Relaxed crystal structures

MgPd2Si2 (I4/mmm), relaxed in r2SCAN:
{"group": "I4/mmm", "cell": {"a": 4.08, "c": 9.791}, "sites": [["Mg", "2a", 0, 0, 0], ["Pd", "4d", 0, 0.5, 0.25], ["Si", "4e", 0, 0, 0.3845]]}

Pd2AlSi2 (I4/mmm), relaxed in r2SCAN:
{"group": "I4/mmm", "cell": {"a": 3.949, "c": 10.235}, "sites": [["Al", "2a", 0, 0, 0], ["Pd", "4d", 0, 0.5, 0.25], ["Si", "4e", 0, 0, 0.3906]]}
